Relaxed structures from a DFT study of HCHO adsorbed on Si-terminated Mo5Si3(110)

They can include metastable forms and reference structures, such as a clean host or a free molecule. Learned potentials proposed many of the starting structures, and made any amorphous part.

A slab (CH2Mo30OSi24), relaxed in rev-vdW-DF2 with the first 21 atoms held:
58
Lattice="10.0396 0 0 -0.743 10.012 0 0 0 22.5" pbc="T T F"
Si 9.141 0.834 6
Si 7.344 2.503 6
Si 5.547 4.172 6
Si 3.75 5.84 6
Si 1.953 7.509 6
Si 0.156 9.178 6
Mo 6.842 0.161 7.01
Mo 1.4 1.508 7.01
Mo 3.248 3.498 7.01
Mo 7.846 4.845 7.01
Mo -0.346 6.835 7.01
Mo 4.251 8.183 7.01
Si 4.121 0.834 7.129
Si 0.527 4.172 7.129
Si 6.973 7.509 7.129
Mo 8.93 2.409 8.058
Mo 5.758 2.597 8.058
Mo 5.335 5.746 8.058
Mo 2.164 5.935 8.058
Mo 1.741 9.083 8.058
Mo 8.61 9.272 8.058
Mo 5 0.018 9.418
Si 0.784 0.841 9.373
Si 7.473 0.842 9.377
Mo 3.229 1.663 9.435
Si 3.868 4.162 9.374
Si 7.211 4.182 9.366
Mo -0.371 5.005 9.416
Mo 7.841 6.703 9.422
Si 0.269 7.517 9.366
Si 3.619 7.503 9.377
Mo 6.084 8.334 9.425
Mo 1.388 3.372 9.565
Mo 8.975 2.464 10.734
Mo 5.756 2.595 10.728
Mo 5.309 5.743 10.717
Mo 2.112 5.886 10.735
Mo 1.744 9.087 10.728
Mo 8.611 9.299 10.717
Mo 6.847 0.162 11.72
Mo 7.762 4.872 11.718
Mo -0.379 6.917 11.718
Mo 4.251 8.178 11.721
Si 4.184 0.777 11.808
Mo 1.452 1.422 11.797
Mo 3.337 3.454 11.797
Si 6.958 7.523 11.83
Si 0.276 4.404 11.97
Si 9.132 0.856 12.743
Si 7.369 2.512 12.749
Si 3.728 5.847 12.742
Si 1.945 7.484 12.749
Si 5.56 4.182 12.808
Si 0.146 9.165 12.808
O 2.019 2.786 13.278
C 0.997 3.735 13.644
H 0.222 3.22 14.239
H 1.452 4.548 14.238

A slab (CH2Mo30OSi24), relaxed in rev-vdW-DF2 with the first 21 atoms held:
58
Lattice="10.0396 0 0 -0.743 10.012 0 0 0 22.5" pbc="T T F"
Si 9.141 0.834 6
Si 7.344 2.503 6
Si 5.547 4.172 6
Si 3.75 5.84 6
Si 1.953 7.509 6
Si 0.156 9.178 6
Mo 6.842 0.161 7.01
Mo 1.4 1.508 7.01
Mo 3.248 3.498 7.01
Mo 7.846 4.845 7.01
Mo -0.346 6.835 7.01
Mo 4.251 8.183 7.01
Si 4.121 0.834 7.129
Si 0.527 4.172 7.129
Si 6.973 7.509 7.129
Mo 8.93 2.409 8.058
Mo 5.758 2.597 8.058
Mo 5.335 5.746 8.058
Mo 2.164 5.935 8.058
Mo 1.741 9.083 8.058
Mo 8.61 9.272 8.058
Mo 5 0.015 9.438
Si 0.758 0.849 9.378
Si 7.463 0.86 9.386
Mo 3.238 1.647 9.437
Mo 1.414 3.363 9.428
Si 7.195 4.142 9.366
Si 3.902 4.167 9.384
Mo -0.359 4.987 9.423
Mo 7.853 6.686 9.42
Si 0.279 7.508 9.375
Si 3.64 7.496 9.379
Mo 6.1 8.332 9.428
Mo 2.144 5.92 10.727
Mo 1.756 9.097 10.729
Mo 8.595 9.249 10.728
Mo 8.964 2.426 10.766
Mo 5.737 2.575 10.827
Mo 5.356 5.783 10.762
Mo 7.889 4.892 11.641
Mo 6.838 0.084 11.71
Mo 1.419 1.509 11.73
Mo 3.177 3.486 11.705
Mo -0.346 6.834 11.73
Mo 4.258 8.204 11.732
Si 0.51 4.182 11.847
Si 4.127 0.841 11.855
Si 6.987 7.49 11.852
Si 9.135 0.775 12.762
Si 7.383 2.437 12.786
Si 5.471 4.193 12.78
Si 3.696 5.826 12.753
Si 1.954 7.514 12.758
Si 0.163 9.174 12.757
O 5.821 3.925 14.401
C 6.894 2.971 14.576
H 7.731 3.441 15.115
H 6.516 2.116 15.159

A slab (CH2Mo30OSi24), relaxed in rev-vdW-DF2 with the first 21 atoms held:
58
Lattice="10.0396 0 0 -0.743 10.012 0 0 0 22.5" pbc="T T F"
Si 9.141 0.834 6
Si 7.344 2.503 6
Si 5.547 4.172 6
Si 3.75 5.84 6
Si 1.953 7.509 6
Si 0.156 9.178 6
Mo 6.842 0.161 7.01
Mo 1.4 1.508 7.01
Mo 3.248 3.498 7.01
Mo 7.846 4.845 7.01
Mo -0.346 6.835 7.01
Mo 4.251 8.183 7.01
Si 4.121 0.834 7.129
Si 0.527 4.172 7.129
Si 6.973 7.509 7.129
Mo 8.93 2.409 8.058
Mo 5.758 2.597 8.058
Mo 5.335 5.746 8.058
Mo 2.164 5.935 8.058
Mo 1.741 9.083 8.058
Mo 8.61 9.272 8.058
Mo 5.005 0.019 9.419
Si 0.764 0.843 9.395
Si 7.473 0.856 9.385
Mo 3.243 1.652 9.43
Mo 1.407 3.355 9.437
Si 7.216 4.149 9.395
Si 3.884 4.163 9.383
Mo -0.357 4.985 9.432
Mo 7.854 6.69 9.416
Si 0.291 7.502 9.378
Si 3.629 7.511 9.378
Mo 6.096 8.341 9.424
Mo 5.349 5.772 10.721
Mo 2.156 5.922 10.732
Mo 1.765 9.104 10.735
Mo 8.616 9.22 10.738
Mo 8.927 2.415 10.821
Mo 5.729 2.576 10.794
Mo 6.79 0.05 11.694
Mo 1.485 1.548 11.748
Mo 3.218 3.48 11.736
Mo 7.873 4.969 11.715
Mo -0.344 6.821 11.734
Mo 4.268 8.196 11.732
Si 4.147 0.827 11.84
Si 0.523 4.182 11.837
Si 6.977 7.517 11.831
Si 9.245 0.776 12.676
Si 7.346 2.721 12.769
Si 5.546 4.257 12.752
Si 3.745 5.849 12.753
Si 1.962 7.507 12.761
Si 0.212 9.186 12.76
O 8.048 0.459 13.88
C 7.468 1.707 14.389
H 6.489 1.468 14.83
H 8.124 2.142 15.161

A slab (CH2Mo30OSi24), relaxed in rev-vdW-DF2 with the first 21 atoms held:
58
Lattice="10.0396 0 0 -0.743 10.012 0 0 0 22.5" pbc="T T F"
Si 9.141 0.834 6
Si 7.344 2.503 6
Si 5.547 4.172 6
Si 3.75 5.84 6
Si 1.953 7.509 6
Si 0.156 9.178 6
Mo 6.842 0.161 7.01
Mo 1.4 1.508 7.01
Mo 3.248 3.498 7.01
Mo 7.846 4.845 7.01
Mo -0.346 6.835 7.01
Mo 4.251 8.183 7.01
Si 4.121 0.834 7.129
Si 0.527 4.172 7.129
Si 6.973 7.509 7.129
Mo 8.93 2.409 8.058
Mo 5.758 2.597 8.058
Mo 5.335 5.746 8.058
Mo 2.164 5.935 8.058
Mo 1.741 9.083 8.058
Mo 8.61 9.272 8.058
Si 0.768 0.84 9.372
Si 7.464 0.828 9.384
Mo 3.233 1.662 9.416
Mo 1.4 3.359 9.419
Si 3.866 4.18 9.37
Si 7.218 4.168 9.381
Mo -0.357 4.992 9.426
Mo 7.848 6.691 9.422
Si 0.283 7.51 9.382
Si 3.624 7.518 9.385
Mo 6.08 8.335 9.441
Mo 4.992 0.025 9.546
Mo 8.92 2.412 10.718
Mo 5.719 2.556 10.724
Mo 5.329 5.758 10.731
Mo 2.158 5.939 10.721
Mo 1.78 9.122 10.727
Mo 8.6 9.265 10.726
Mo 1.37 1.525 11.721
Mo 3.216 3.515 11.714
Mo 7.848 4.846 11.731
Mo -0.354 6.826 11.73
Mo 6.876 0.094 11.817
Si 0.516 4.176 11.832
Si 7.018 7.463 11.82
Mo 4.332 8.117 11.829
Si 3.942 0.995 11.993
Si 7.324 2.495 12.731
Si 5.541 4.146 12.733
Si 1.946 7.512 12.733
Si 0.177 9.182 12.74
Si 9.156 0.835 12.771
Si 3.731 5.797 12.788
C 4.8 9.619 13.525
O 4.48 0.549 13.555
H 4.366 8.57 13.779
H 5.463 9.75 14.397
